Relaxed structures from a DFT study of an ordered alloy with Zn on 1 of 16 Si sites in Si (Fd-3m); neutral Si15Zn cell of symmetry F-43m, in tension along [111]

They can include metastable forms, forms that only their symmetry keeps from distorting, and reference structures, such as a clean host or a free molecule. Many lattices were held, and may come from another functional.

The crystal with its guest (Si15Zn), relaxed in r2SCAN with its tensile strain held at 1% and its other strains free:
{"group": "R3m", "cell": {"a": 7.685, "c": 19.061}, "sites": [["Si", "3a", 0, 0, 0.126], ["Si", "3a", 0, 0, 0.5002], ["Si", "3a", 0, 0, 0.6246], ["Si", "9b", 0.0002, 0.5001, 0.1248], ["Si", "9b", 0.0004, 0.5002, 0.0002], ["Si", "9b", 0.1671, 0.3342, 0.8337], ["Si", "9b", 0.1681, 0.3362, 0.9573], ["Zn", "3a", 0, 0, 0.0012]]}

The crystal with its guest (Si15Zn), relaxed in r2SCAN with its tensile strain held at 2.5% and its other strains free:
{"group": "R3m", "cell": {"a": 7.653, "c": 19.344}, "sites": [["Si", "3a", 0, 0, 0.1255], ["Si", "3a", 0, 0, 0.5004], ["Si", "3a", 0, 0, 0.6241], ["Si", "9b", 0.0001, 0.5001, 0.0007], ["Si", "9b", 0.1667, 0.3334, 0.4579], ["Si", "9b", 0.1674, 0.3348, 0.834], ["Si", "9b", 0.1679, 0.3358, 0.9563], ["Zn", "3a", 0, 0, 0.0033]]}

The crystal with its guest (Si15Zn), relaxed in r2SCAN with its tensile strain held at 5% and its other strains free:
{"group": "R3m", "cell": {"a": 7.601, "c": 19.815}, "sites": [["Si", "3a", 0, 0, 0.1246], ["Si", "3a", 0, 0, 0.5008], ["Si", "3a", 0, 0, 0.6234], ["Si", "9b", 0.1669, 0.3337, 0.4576], ["Si", "9b", 0.1669, 0.3338, 0.3348], ["Si", "9b", 0.1679, 0.3357, 0.9548], ["Si", "9b", 0.1681, 0.3362, 0.8346], ["Zn", "3a", 0, 0, 0.006]]}

The crystal with its guest (Si15Zn), relaxed in r2SCAN with its tensile strain held at 7.5% and its other strains free:
{"group": "R3m", "cell": {"a": 7.563, "c": 20.287}, "sites": [["Si", "3a", 0, 0, 0.1242], ["Si", "3a", 0, 0, 0.501], ["Si", "3a", 0, 0, 0.623], ["Si", "9b", 0.167, 0.334, 0.4573], ["Si", "9b", 0.167, 0.334, 0.3351], ["Si", "9b", 0.1679, 0.3357, 0.9539], ["Si", "9b", 0.1684, 0.3368, 0.8349], ["Zn", "3a", 0, 0, 0.0078]]}

The crystal with its guest (Si15Zn), relaxed in r2SCAN with its tensile strain held at 10% and its other strains free:
{"group": "R3m", "cell": {"a": 7.537, "c": 20.759}, "sites": [["Si", "3a", 0, 0, 0.3773], ["Si", "3a", 0, 0, 0.499], ["Si", "3a", 0, 0, 0.8757], ["Si", "9b", 0.0007, 0.5004, 0.9981], ["Si", "9b", 0.0007, 0.5004, 0.8761], ["Si", "9b", 0.0022, 0.5011, 0.38], ["Si", "9b", 0.0035, 0.5018, 0.4982], ["Zn", "3a", 0, 0, 0.9909]]}

The crystal with its guest (Si15Zn), relaxed in r2SCAN with its tensile strain held at 12.5% and its other strains free:
{"group": "R3m", "cell": {"a": 7.519, "c": 21.231}, "sites": [["Si", "3a", 0, 0, 0.3774], ["Si", "3a", 0, 0, 0.4991], ["Si", "3a", 0, 0, 0.8753], ["Si", "9b", 0.0006, 0.5003, 0.9983], ["Si", "9b", 0.0008, 0.5004, 0.876], ["Si", "9b", 0.0019, 0.5009, 0.3803], ["Si", "9b", 0.0034, 0.5017, 0.4981], ["Zn", "3a", 0, 0, 0.9898]]}

The crystal with its guest (Si15Zn), relaxed in r2SCAN with its tensile strain held at 15% and its other strains free:
{"group": "R3m", "cell": {"a": 7.506, "c": 21.703}, "sites": [["Si", "3a", 0, 0, 0.1249], ["Si", "3a", 0, 0, 0.5007], ["Si", "3a", 0, 0, 0.6227], ["Si", "9b", 0.167, 0.334, 0.3346], ["Si", "9b", 0.1671, 0.3343, 0.4576], ["Si", "9b", 0.1676, 0.3352, 0.9528], ["Si", "9b", 0.1684, 0.3369, 0.8352], ["Zn", "3a", 0, 0, 0.011]]}

The crystal with its guest (Si15Zn), relaxed in r2SCAN with its tensile strain held at 17.5% and its other strains free:
{"group": "R3m", "cell": {"a": 7.496, "c": 22.174}, "sites": [["Si", "3a", 0, 0, 0.1252], ["Si", "3a", 0, 0, 0.5004], ["Si", "3a", 0, 0, 0.6229], ["Si", "9b", 0.167, 0.3341, 0.334], ["Si", "9b", 0.1672, 0.3344, 0.4583], ["Si", "9b", 0.1679, 0.3357, 0.9525], ["Si", "9b", 0.1684, 0.3369, 0.8351], ["Zn", "3a", 0, 0, 0.0116]]}

The crystal with its guest (Si15Zn), relaxed in r2SCAN with its tensile strain held at 22.5% and its other strains free:
{"group": "R3m", "cell": {"a": 7.476, "c": 23.118}, "sites": [["Si", "3a", 0, 0, 0.1256], ["Si", "3a", 0, 0, 0.5006], ["Si", "3a", 0, 0, 0.6224], ["Si", "9b", 0.1674, 0.3348, 0.4617], ["Si", "9b", 0.1676, 0.3353, 0.3317], ["Si", "9b", 0.169, 0.3381, 0.8352], ["Si", "9b", 0.1715, 0.343, 0.9511], ["Zn", "3a", 0, 0, 0.0123]]}

The crystal with its guest (Si15Zn), relaxed in r2SCAN with its tensile strain held at 20% and its other strains free:
{"group": "R3m", "cell": {"a": 7.484, "c": 22.646}, "sites": [["Si", "3a", 0, 0, 0.1254], ["Si", "3a", 0, 0, 0.5006], ["Si", "3a", 0, 0, 0.6226], ["Si", "9b", 0.1672, 0.3345, 0.4598], ["Si", "9b", 0.1673, 0.3346, 0.3331], ["Si", "9b", 0.1686, 0.3373, 0.8351], ["Si", "9b", 0.1695, 0.339, 0.9519], ["Zn", "3a", 0, 0, 0.0119]]}

The crystal with its guest (Si15Zn), relaxed in PBEsol with its tensile strain held at 1% and its other strains free:
{"group": "R3m", "cell": {"a": 7.673, "c": 19.034}, "sites": [["Si", "3a", 0, 0, 0.3754], ["Si", "3a", 0, 0, 0.4998], ["Si", "3a", 0, 0, 0.8746], ["Si", "9b", 0.0011, 0.5005, 0.4996], ["Si", "9b", 0.0014, 0.5007, 0.3758], ["Si", "9b", 0.1667, 0.3334, 0.2086], ["Si", "9b", 0.167, 0.334, 0.3332], ["Zn", "3a", 0, 0, 0.9988]]}

The crystal with its guest (Si15Zn), relaxed in PBEsol with its tensile strain held at 2.5% and its other strains free:
{"group": "R3m", "cell": {"a": 7.639, "c": 19.317}, "sites": [["Si", "3a", 0, 0, 0.3759], ["Si", "3a", 0, 0, 0.4995], ["Si", "3a", 0, 0, 0.8748], ["Si", "9b", 0.0001, 0.5001, 0.8756], ["Si", "9b", 0.0007, 0.5004, 0.3769], ["Si", "9b", 0.0016, 0.5008, 0.4992], ["Si", "9b", 0.1669, 0.3338, 0.3327], ["Zn", "3a", 0, 0, 0.9966]]}

The crystal with its guest (Si15Zn), relaxed in PBEsol with its tensile strain held at 5% and its other strains free:
{"group": "R3m", "cell": {"a": 7.581, "c": 19.788}, "sites": [["Si", "3a", 0, 0, 0.1243], ["Si", "3a", 0, 0, 0.5009], ["Si", "3a", 0, 0, 0.6233], ["Si", "9b", 0.1667, 0.3333, 0.3348], ["Si", "9b", 0.1668, 0.3336, 0.9549], ["Si", "9b", 0.1669, 0.3339, 0.4573], ["Si", "9b", 0.1681, 0.3361, 0.8347], ["Zn", "3a", 0, 0, 0.0061]]}

The crystal with its guest (Si15Zn), relaxed in PBEsol with its tensile strain held at 7.5% and its other strains free:
{"group": "R3m", "cell": {"a": 7.538, "c": 20.259}, "sites": [["Si", "3a", 0, 0, 0.1238], ["Si", "3a", 0, 0, 0.5012], ["Si", "3a", 0, 0, 0.6228], ["Si", "9b", 0.1668, 0.3336, 0.3353], ["Si", "9b", 0.1668, 0.3336, 0.9539], ["Si", "9b", 0.1671, 0.3341, 0.4571], ["Si", "9b", 0.1684, 0.3368, 0.8351], ["Zn", "3a", 0, 0, 0.0078]]}

The crystal with its guest (Si15Zn), relaxed in PBEsol with its tensile strain held at 10% and its other strains free:
{"group": "R3m", "cell": {"a": 7.507, "c": 20.73}, "sites": [["Si", "3a", 0, 0, 0.1239], ["Si", "3a", 0, 0, 0.5012], ["Si", "3a", 0, 0, 0.6224], ["Si", "9b", 0.0002, 0.5001, 0.62], ["Si", "9b", 0.1668, 0.3336, 0.3354], ["Si", "9b", 0.1671, 0.3342, 0.4569], ["Si", "9b", 0.1684, 0.3368, 0.8354], ["Zn", "3a", 0, 0, 0.0092]]}

The crystal with its guest (Si15Zn), relaxed in PBEsol with its tensile strain held at 12.5% and its other strains free:
{"group": "R3m", "cell": {"a": 7.484, "c": 21.201}, "sites": [["Si", "3a", 0, 0, 0.3777], ["Si", "3a", 0, 0, 0.4987], ["Si", "3a", 0, 0, 0.8758], ["Si", "9b", 0.0001, 0.5001, 0.998], ["Si", "9b", 0.001, 0.5005, 0.8766], ["Si", "9b", 0.0032, 0.5016, 0.4978], ["Si", "9b", 0.1671, 0.3341, 0.7137], ["Zn", "3a", 0, 0, 0.9897]]}

The crystal with its guest (Si15Zn), relaxed in PBEsol with its tensile strain held at 15% and its other strains free:
{"group": "R3m", "cell": {"a": 7.464, "c": 21.673}, "sites": [["Si", "3a", 0, 0, 0.1246], ["Si", "3a", 0, 0, 0.5011], ["Si", "3a", 0, 0, 0.6222], ["Si", "9b", 0.0014, 0.5007, 0.6194], ["Si", "9b", 0.1667, 0.3334, 0.335], ["Si", "9b", 0.1672, 0.3344, 0.4569], ["Si", "9b", 0.1682, 0.3363, 0.8357], ["Zn", "3a", 0, 0, 0.0114]]}

The crystal with its guest (Si15Zn), relaxed in PBEsol with its tensile strain held at 17.5% and its other strains free:
{"group": "R3m", "cell": {"a": 7.444, "c": 22.144}, "sites": [["Si", "3a", 0, 0, 0.3777], ["Si", "3a", 0, 0, 0.499], ["Si", "3a", 0, 0, 0.8751], ["Si", "9b", 0.0002, 0.5001, 0.9988], ["Si", "9b", 0.0013, 0.5006, 0.876], ["Si", "9b", 0.0028, 0.5014, 0.4976], ["Si", "9b", 0.1672, 0.3344, 0.7143], ["Zn", "3a", 0, 0, 0.9879]]}

The crystal with its guest (Si15Zn), relaxed in PBEsol with its tensile strain held at 22.5% and its other strains free:
{"group": "R3m", "cell": {"a": 7.387, "c": 23.086}, "sites": [["Si", "3a", 0, 0, 0.1244], ["Si", "3a", 0, 0, 0.5018], ["Si", "3a", 0, 0, 0.6215], ["Si", "9b", 0.1676, 0.3351, 0.4596], ["Si", "9b", 0.1678, 0.3356, 0.3331], ["Si", "9b", 0.1688, 0.3375, 0.8364], ["Si", "9b", 0.1702, 0.3403, 0.951], ["Zn", "3a", 0, 0, 0.0119]]}

The crystal with its guest (Si15Zn), relaxed in PBEsol with its tensile strain held at 20% and its other strains free:
{"group": "R3m", "cell": {"a": 7.42, "c": 22.615}, "sites": [["Si", "3a", 0, 0, 0.1248], ["Si", "3a", 0, 0, 0.5013], ["Si", "3a", 0, 0, 0.6219], ["Si", "9b", 0.1673, 0.3346, 0.334], ["Si", "9b", 0.1673, 0.3346, 0.4584], ["Si", "9b", 0.1681, 0.3362, 0.9517], ["Si", "9b", 0.1683, 0.3367, 0.8358], ["Zn", "3a", 0, 0, 0.0121]]}

The crystal with its guest (Si15Zn), relaxed in RPBE with its tensile strain held at 1% and its other strains free:
{"group": "R3m", "cell": {"a": 7.776, "c": 19.285}, "sites": [["Si", "3a", 0, 0, 0.1265], ["Si", "3a", 0, 0, 0.5002], ["Si", "3a", 0, 0, 0.6246], ["Si", "9b", 0.0002, 0.5001, 0.1248], ["Si", "9b", 0.0004, 0.5002, 0.0002], ["Si", "9b", 0.1671, 0.3342, 0.8337], ["Si", "9b", 0.1689, 0.3377, 0.9571], ["Zn", "3a", 0, 0, 0.0013]]}

The crystal with its guest (Si15Zn), relaxed in RPBE with its tensile strain held at 2.5% and its other strains free:
{"group": "R3m", "cell": {"a": 7.745, "c": 19.571}, "sites": [["Si", "3a", 0, 0, 0.1261], ["Si", "3a", 0, 0, 0.5004], ["Si", "3a", 0, 0, 0.6241], ["Si", "9b", 0, 0.5, 0.1246], ["Si", "9b", 0.0001, 0.5001, 0.0006], ["Si", "9b", 0.1674, 0.3349, 0.834], ["Si", "9b", 0.1687, 0.3374, 0.9562], ["Zn", "3a", 0, 0, 0.0034]]}

The crystal with its guest (Si15Zn), relaxed in RPBE with its tensile strain held at 5% and its other strains free:
{"group": "R3m", "cell": {"a": 7.694, "c": 20.048}, "sites": [["Si", "3a", 0, 0, 0.1252], ["Si", "3a", 0, 0, 0.5007], ["Si", "3a", 0, 0, 0.6235], ["Si", "9b", 0.1668, 0.3337, 0.4577], ["Si", "9b", 0.1669, 0.3337, 0.3347], ["Si", "9b", 0.1681, 0.3362, 0.8345], ["Si", "9b", 0.1687, 0.3373, 0.9547], ["Zn", "3a", 0, 0, 0.0061]]}

The crystal with its guest (Si15Zn), relaxed in RPBE with its tensile strain held at 7.5% and its other strains free:
{"group": "R3m", "cell": {"a": 7.656, "c": 20.526}, "sites": [["Si", "3a", 0, 0, 0.1248], ["Si", "3a", 0, 0, 0.5009], ["Si", "3a", 0, 0, 0.6231], ["Si", "9b", 0.167, 0.3339, 0.335], ["Si", "9b", 0.167, 0.3339, 0.4575], ["Si", "9b", 0.1685, 0.337, 0.8348], ["Si", "9b", 0.1687, 0.3374, 0.9538], ["Zn", "3a", 0, 0, 0.0079]]}

The crystal with its guest (Si15Zn), relaxed in RPBE with its tensile strain held at 10% and its other strains free:
{"group": "R3m", "cell": {"a": 7.633, "c": 21.003}, "sites": [["Si", "3a", 0, 0, 0.125], ["Si", "3a", 0, 0, 0.501], ["Si", "3a", 0, 0, 0.623], ["Si", "9b", 0.1669, 0.3339, 0.335], ["Si", "9b", 0.167, 0.334, 0.4573], ["Si", "9b", 0.1685, 0.337, 0.835], ["Si", "9b", 0.1686, 0.3371, 0.9533], ["Zn", "3a", 0, 0, 0.0092]]}

The crystal with its guest (Si15Zn), relaxed in RPBE with its tensile strain held at 12.5% and its other strains free:
{"group": "R3m", "cell": {"a": 7.614, "c": 21.48}, "sites": [["Si", "3a", 0, 0, 0.1252], ["Si", "3a", 0, 0, 0.5008], ["Si", "3a", 0, 0, 0.6228], ["Si", "9b", 0.167, 0.3339, 0.3348], ["Si", "9b", 0.1671, 0.3341, 0.4575], ["Si", "9b", 0.1684, 0.3369, 0.9529], ["Si", "9b", 0.1685, 0.337, 0.8351], ["Zn", "3a", 0, 0, 0.0104]]}

The crystal with its guest (Si15Zn), relaxed in RPBE with its tensile strain held at 15% and its other strains free:
{"group": "R3m", "cell": {"a": 7.602, "c": 21.958}, "sites": [["Si", "3a", 0, 0, 0.1257], ["Si", "3a", 0, 0, 0.5005], ["Si", "3a", 0, 0, 0.6227], ["Si", "9b", 0.167, 0.3339, 0.3344], ["Si", "9b", 0.1671, 0.3342, 0.4579], ["Si", "9b", 0.1684, 0.3368, 0.835], ["Si", "9b", 0.1684, 0.3369, 0.9526], ["Zn", "3a", 0, 0, 0.0113]]}

The crystal with its guest (Si15Zn), relaxed in RPBE with its tensile strain held at 17.5% and its other strains free:
{"group": "R3m", "cell": {"a": 7.59, "c": 22.435}, "sites": [["Si", "3a", 0, 0, 0.3772], ["Si", "3a", 0, 0, 0.4997], ["Si", "3a", 0, 0, 0.8739], ["Si", "9b", 0.0009, 0.5004, 0.9995], ["Si", "9b", 0.0009, 0.5005, 0.8747], ["Si", "9b", 0.0034, 0.5017, 0.4984], ["Si", "9b", 0.0047, 0.5023, 0.3811], ["Zn", "3a", 0, 0, 0.9879]]}

The crystal with its guest (Si15Zn), relaxed in RPBE with its tensile strain held at 20% and its other strains free:
{"group": "R3m", "cell": {"a": 7.578, "c": 22.912}, "sites": [["Si", "3a", 0, 0, 0.1262], ["Si", "3a", 0, 0, 0.5003], ["Si", "3a", 0, 0, 0.6225], ["Si", "9b", 0.1672, 0.3344, 0.4602], ["Si", "9b", 0.1676, 0.3352, 0.3329], ["Si", "9b", 0.1686, 0.3372, 0.8349], ["Si", "9b", 0.1714, 0.3428, 0.9515], ["Zn", "3a", 0, 0, 0.0124]]}

The crystal with its guest (Si15Zn), relaxed in RPBE with its tensile strain held at 22.5% and its other strains free:
{"group": "R3m", "cell": {"a": 7.573, "c": 23.39}, "sites": [["Si", "3a", 0, 0, 0.1269], ["Si", "3a", 0, 0, 0.5017], ["Si", "3a", 0, 0, 0.621], ["Si", "9b", 0.1672, 0.3344, 0.4631], ["Si", "9b", 0.1677, 0.3353, 0.3301], ["Si", "9b", 0.169, 0.3379, 0.8359], ["Si", "9b", 0.1722, 0.3445, 0.9501], ["Zn", "3a", 0, 0, 0.0128]]}

The crystal with its guest (Si15Zn), relaxed in RPBE with its tensile strain held at 18.55% and its other strains free:
{"group": "R3m", "cell": {"a": 7.586, "c": 22.635}, "sites": [["Si", "3a", 0, 0, 0.3774], ["Si", "3a", 0, 0, 0.4994], ["Si", "3a", 0, 0, 0.8741], ["Si", "9b", 0.001, 0.5005, 0.8739], ["Si", "9b", 0.0012, 0.5006, 0], ["Si", "9b", 0.0039, 0.502, 0.4983], ["Si", "9b", 0.0075, 0.5037, 0.3816], ["Zn", "3a", 0, 0, 0.9879]]}
